Relaxed structures: amorphous Co39B34Fe27

A learned potential made each cell by melting and quenching, and DFT then relaxed it at 0 K.

A cell of the glass, with its volume free (B34Co38Fe27), relaxed in r2SCAN:
99
Lattice="9.6758 0 0 0 9.6758 0 0 0 9.6758" pbc="T T T"
Fe 9.505 0.507 0.081
Co 5.331 5.94 0.129
B 8.714 5.058 0.209
B 8.991 8.218 0.156
Fe 6.877 4.068 0.371
Co 1.014 4.948 0.484
Fe 4.749 9.603 0.504
B 3.173 1.43 0.581
B 6.339 1.465 0.637
Co 7.611 6.779 0.628
Fe 9.118 2.798 0.75
Co 2.212 9.345 0.696
Co 2.916 3.462 0.858
B 7.873 1.002 1.275
B 1.233 1.404 1.387
Co 3.129 6.049 1.387
B 3.576 8.066 1.469
Co 5.563 7.666 1.735
Fe 0.34 6.829 1.765
B 0.592 9.203 1.842
Fe 5.089 4.197 1.875
B 6.51 5.669 1.939
Co 8.318 8.791 1.926
Co 4.654 1.838 2.009
Co 8.744 4.844 2.241
Fe 7.2 2.671 2.311
B 1.585 4.957 2.437
B 2.077 8.194 2.435
B 2.74 2.092 2.466
Co 0.97 3.042 2.617
Fe 6.294 0.263 2.811
Co 1.844 0.486 3.118
Fe 9.034 1.149 3.129
Co 7.511 6.983 3.124
Fe 4.08 8.934 3.31
Fe 3.329 3.932 3.404
B 5.513 2.921 3.495
Fe 4.828 6.13 3.592
Co 2.329 6.453 3.62
Co 0.272 8.272 3.693
Fe 6.725 4.643 3.849
B 5.911 8.073 4.072
Co 8.795 3.396 4.157
B 2.311 8.478 4.182
Fe 4.077 1.586 4.312
Fe 7.759 8.993 4.535
Fe 9.178 6.068 4.612
Co 6.798 1.774 4.685
Fe 1.371 4.502 4.667
Fe 1.302 1.872 4.84
B 5.416 0.013 5.013
B 1.097 9.395 5.199
B 9.196 0.614 5.34
Fe 5.048 3.522 5.36
B 2.948 3.271 5.472
Co 6.924 6.709 5.476
Co 4.407 7.602 5.495
B 5.491 5.418 5.667
Co 3.062 9.627 5.689
Co 1.864 7.488 5.776
Co 3.413 5.285 5.901
B 9.408 4.381 6.046
B 6.282 8.443 6.026
Co 7.417 4.428 6.108
Co 8.694 2.371 6.313
Fe 9.308 8.043 6.259
B 2.92 1.739 6.38
B 6.693 2.632 6.509
Co 5.062 1.499 6.741
B 8.646 5.975 6.744
Fe 7.48 0.389 6.837
Fe 1.25 3.078 6.793
Co 1.13 5.608 7.019
Co 0.605 0.591 7.125
B 3.334 8.436 7.221
B 2.932 6.751 7.295
Fe 5.18 6.572 7.469
Fe 3.402 3.234 7.688
Fe 5.54 4.154 7.669
Co 7.423 7.726 7.72
Co 5.274 8.93 7.676
Co 3.204 0.597 8.199
B 9.282 1.989 8.199
Co 9.236 4.053 8.206
Co 1.478 8.231 8.162
B 9.088 8.854 8.202
Co 7.309 5.501 8.255
Co 7.275 2.298 8.447
B 5.85 0.891 8.542
B 1.636 4.103 8.486
Co 3.153 5.348 8.659
Fe 9.474 6.63 8.679
Fe 1.513 2.082 9.067
Co 3.673 7.694 9.143
B 5.902 7.782 9.234
Co 4.82 2.331 9.359
B 1.837 6.677 9.401
B 4.5 4.21 9.543
Co 7.172 9.376 9.47

A cell of the glass, with its volume free (B34Co40Fe27), relaxed in r2SCAN:
101
Lattice="9.7589 0 0 0 9.7589 0 0 0 9.7589" pbc="T T T"
B 4.654 9.152 0.051
Co 1.893 4.519 0.238
Co 6.605 9.483 0.187
Co 4.114 5.78 0.334
B 0.594 8.564 0.447
Fe 3.158 0.817 0.549
B 3.402 3.005 0.493
B 4.946 3.947 0.534
Co 8.948 5.099 0.545
Fe 8.189 7.574 0.477
Co 6.928 3.67 0.927
Co 0.815 6.725 0.913
Co 9.605 2.953 1.147
Co 0.614 0.65 1.174
Co 5.803 7.456 1.307
B 8.38 9.661 1.32
B 7.372 5.934 1.538
B 2.519 6.179 1.528
Fe 6.808 1.425 1.804
Co 4.741 9.502 2.047
Fe 4.599 2.336 2.147
Fe 2.013 2.494 2.107
Co 2.122 8.718 2.067
Co 3.397 4.465 2.228
B 9.072 6.352 2.263
Fe 5.633 5.202 2.394
B 8.193 2.758 2.516
Fe 0.894 4.805 2.528
Co 9.406 8.319 2.507
B 3.175 0.741 2.681
B 6.478 3.349 2.837
Co 3.921 6.999 2.754
Co 8.158 4.657 2.918
Co 7.081 9.224 2.926
B 1.525 0.667 3.241
Fe 9.055 0.941 3.155
Fe 7.226 7.007 3.355
Fe 1.596 6.861 3.453
B 5.368 8.269 3.472
Fe 0.153 3.064 3.938
B 4.162 5.303 4.012
B 0.884 8.846 3.99
Co 5.381 0.995 4.165
Co 5.027 3.447 4.206
Fe 3.223 8.989 4.3
Co 7.416 2.634 4.367
Co 2.611 4.069 4.408
Fe 3.021 1.812 4.522
Fe 9.265 6.391 4.468
B 7.414 0.641 4.556
B 0.985 4.994 4.745
Co 6.838 5.043 4.84
Co 5.176 6.83 4.89
Co 0.854 0.708 5.146
Co 8.64 8.87 5.1
B 8.895 1.706 5.314
Fe 2.771 6.332 5.437
B 7.419 7.146 5.511
Fe 6.123 8.872 5.532
B 4.357 0.321 5.827
B 6.211 3.327 5.849
Co 1.209 8.07 5.88
B 8.27 5.73 6.146
Fe 1.003 3.147 6.171
Fe 4.489 4.685 6.162
Co 7.015 1.426 6.428
Co 4.648 2.22 6.449
B 2.952 3.257 6.494
B 9.113 7.329 6.485
Fe 8.222 3.667 6.594
Co 0.58 5.565 6.654
Fe 2.511 0.973 6.759
B 4.434 6.703 6.803
Co 3.456 8.406 6.751
Co 6.369 6.099 6.97
B 9.534 9.003 7.082
Fe 9.53 1.351 7.234
Co 5.24 0.207 7.731
Fe 7.406 8.177 7.664
B 1.838 4.235 7.814
Fe 6.103 3.716 7.955
Co 2.742 6.135 7.956
B 7.185 0.385 8.127
Fe 8.46 5.876 8.148
B 4.808 5.555 8.158
B 3.799 1.655 8.321
Co 0.409 7.523 8.342
Co 3.744 3.823 8.425
Co 9.73 3.64 8.479
B 3.492 9.473 8.502
Fe 1.423 9.651 8.537
Co 5.032 7.59 8.6
B 0.739 5.583 8.792
Co 1.891 2.27 8.941
B 7.841 4.097 8.914
Fe 7.738 2.077 8.977
Co 8.88 9.581 9.077
B 0.011 1.651 9.264
Co 6.507 5.742 9.455
Co 5.301 2.014 9.566
Fe 2.795 7.882 9.717

A cell of the glass, with its volume free (B34Co38Fe27), relaxed in r2SCAN:
99
Lattice="9.6841 0 0 0 9.6841 0 0 0 9.6841" pbc="T T T"
Co 4.482 0.361 0.03
Co 2.83 3.85 0.004
Fe 0.325 3.13 0.149
B 0.862 6.633 0.333
Co 7.68 3.27 0.358
Co 9.097 0.063 0.488
Co 5.346 3.98 0.514
Co 8.888 5.494 0.825
Fe 7.519 7.621 0.87
B 5.727 8.609 1.023
B 2.196 2.353 1.121
B 0.864 1.254 1.206
B 3.839 5.072 1.199
Fe 6.844 0.819 1.319
Fe 3.718 8.166 1.307
B 7.055 4.939 1.523
B 1.963 7.209 1.505
B 8.751 1.939 1.605
Fe 1.426 4.986 1.585
Fe 4.55 2.129 1.665
Co 5.547 6.364 1.737
Co 0.109 7.513 2.003
B 4.831 0.04 2.064
Co 2.708 0.648 2.137
B 8.337 8.917 2.391
Fe 6.638 3.005 2.517
B 4.791 4.576 2.584
Co 0.423 0.106 2.738
Co 3.244 6.219 2.666
B 1.954 8.487 2.667
Co 0.778 2.493 2.839
Fe 2.977 3.494 2.751
Fe 8.735 4.045 2.795
B 0.091 5.846 3.061
Fe 7.776 6.476 3.085
Fe 6.391 8.489 3.137
B 6.379 4.953 3.194
Co 8.092 1.173 3.428
Co 5.499 1.038 3.651
Fe 3.944 8.512 3.673
B 3.579 1.446 3.762
Co 1.548 4.77 4.013
Co 4.841 3.306 4.236
Fe 1.224 7.287 4.281
Co 5.057 5.981 4.409
B 0.329 1.28 4.464
B 6.779 2.306 4.47
B 2.944 6.136 4.578
Co 1.977 9.609 4.599
Fe 9.021 8.93 4.708
B 0.152 3.056 4.805
Co 9.167 5.381 4.949
Fe 2.295 2.383 5.064
Fe 7.121 4.38 5.117
B 5.398 7.938 5.067
Co 6.778 9.618 5.214
Co 7.292 7.15 5.316
Fe 4.325 0.197 5.61
B 1.24 4.038 5.783
Fe 8.256 1.786 5.897
Co 3.339 4.756 5.878
B 9.398 7.204 5.909
B 5.266 4.159 6.016
Fe 3.354 7.506 5.996
B 3.984 2.87 6.103
Fe 5.863 2.117 6.269
Co 1.289 5.919 6.426
B 2.482 0.084 6.543
Co 0.739 1.134 6.598
Co 9.333 3.703 6.894
Co 1.1 8.384 6.907
Fe 5.623 5.977 6.991
Fe 5.796 8.354 6.977
Co 8.342 8.833 7.005
B 6.937 0.632 7.211
Co 8.308 5.949 7.174
Co 3.626 1.499 7.49
Co 2.004 3.329 7.466
Co 7.015 3.769 7.553
B 5.245 0.411 7.725
Fe 4.548 3.786 7.883
B 2.967 5.26 7.888
B 2.107 6.986 7.903
Fe 3.443 8.699 8.06
B 7.134 7.346 8.168
B 0.116 9.57 8.244
Co 8.487 1.588 8.33
Co 0.882 5.187 8.647
B 8.633 4.514 8.701
Co 6.017 1.983 8.814
Fe 9.18 7.517 8.803
Fe 1.729 1.244 8.928
B 4.537 5.426 9.02
Co 6.879 9.282 8.981
Fe 5.228 7.407 9.118
Co 6.83 5.572 9.207
B 3.975 2.31 9.307
Co 2.899 6.401 9.595
Co 1.564 8.586 9.599

A cell of the glass, with its volume free (B34Co40Fe27), relaxed in r2SCAN:
101
Lattice="9.7652 0 0 0 9.7652 0 0 0 9.7652" pbc="T T T"
Co 7.432 1.109 0.033
Co 6.889 5.947 0.02
Fe 2.69 2.133 0.061
Fe 5.147 2.244 0.122
Co 3.165 8.234 0.107
Co 0.808 3.635 0.279
Co 9.599 6.714 0.471
Fe 7.188 3.521 0.639
B 3.584 0.384 0.798
Co 2.31 5.843 0.757
Co 7.364 8.098 0.778
Fe 5.526 9.637 0.831
Co 4.812 4.889 0.995
Fe 5.113 7.222 1.174
Fe 1.627 0.184 1.313
Fe 9.248 1.551 1.645
B 3.526 3.43 1.594
B 1.572 7.712 1.553
B 7.707 0.003 1.793
Co 9.239 4.35 1.941
B 1.481 4.436 2.022
Co 4.076 1.609 2.202
B 6.204 5.542 2.209
Co 9.475 8.628 2.188
Co 6.601 1.593 2.289
Co 8.01 6.426 2.321
Co 1.772 2.512 2.436
B 2.91 7.001 2.484
Co 3.84 8.905 2.494
B 8.04 2.915 2.583
Co 0.885 6.259 2.835
B 7.406 4.492 2.927
Co 3.153 4.964 2.955
Co 6.376 8.586 3.042
Co 5.367 3.726 3.062
B 0.581 0.595 3.221
Fe 4.729 6.607 3.48
B 3.204 0.645 3.746
Fe 1.715 8.567 3.741
Co 8.287 0.315 3.855
Fe 9.544 2.384 3.99
Fe 5.264 1.212 4.237
Fe 1.334 4.209 4.239
B 1.69 1.566 4.324
Co 8.861 4.864 4.339
Fe 8.518 7.649 4.28
Fe 3.422 2.781 4.351
Co 6.586 5.61 4.403
Fe 7.255 2.956 4.484
B 4.511 4.833 4.624
B 0.47 6.25 4.773
B 6.052 7.482 4.868
Fe 4.201 8.6 4.893
Fe 2.583 6.557 5.013
Fe 0.55 0.136 5.343
Fe 6.612 9.339 5.369
Co 2.898 0.675 5.827
B 6.552 1.675 5.841
B 9.111 3.481 5.766
Co 5.335 3.351 5.863
B 8.799 6.067 5.868
B 2.115 8.548 5.89
B 8.556 9.125 5.903
Co 1.188 2.533 6.134
Co 3.153 4.377 6.055
Co 8.501 1.56 6.165
Co 5.057 6.156 6.243
Fe 0.347 7.622 6.265
Co 7.394 4.632 6.451
Fe 7.376 7.363 6.473
Fe 0.877 5.058 6.557
Co 5.113 0.76 6.752
B 3.16 6.04 7.118
B 0.305 0.976 7.236
Co 3.568 8.057 7.182
Co 3.641 2.581 7.514
B 2.021 1.395 7.739
Co 7.431 9.615 7.661
Fe 6.736 2.444 7.84
B 6.508 6.055 7.795
Co 1.469 9.227 7.836
Co 9.15 3.428 7.889
Fe 8.812 6.056 7.957
B 1.464 3.05 8.105
B 8.598 1.384 8.187
Fe 5.317 4.337 8.228
Co 1.655 6.815 8.286
Co 2.55 4.607 8.406
B 9.696 7.862 8.353
Fe 3.722 0.299 8.537
B 7.445 4.481 8.473
Fe 5.721 8.133 8.453
B 5.822 0.589 8.637
B 7.921 7.816 8.599
Co 4.26 6.338 8.831
B 0.662 5.157 8.858
Co 0.509 1.511 9.154
B 3.797 3.776 9.556
B 8.824 4.759 9.645
Co 9.168 9.304 9.578
B 1.129 8.279 9.704
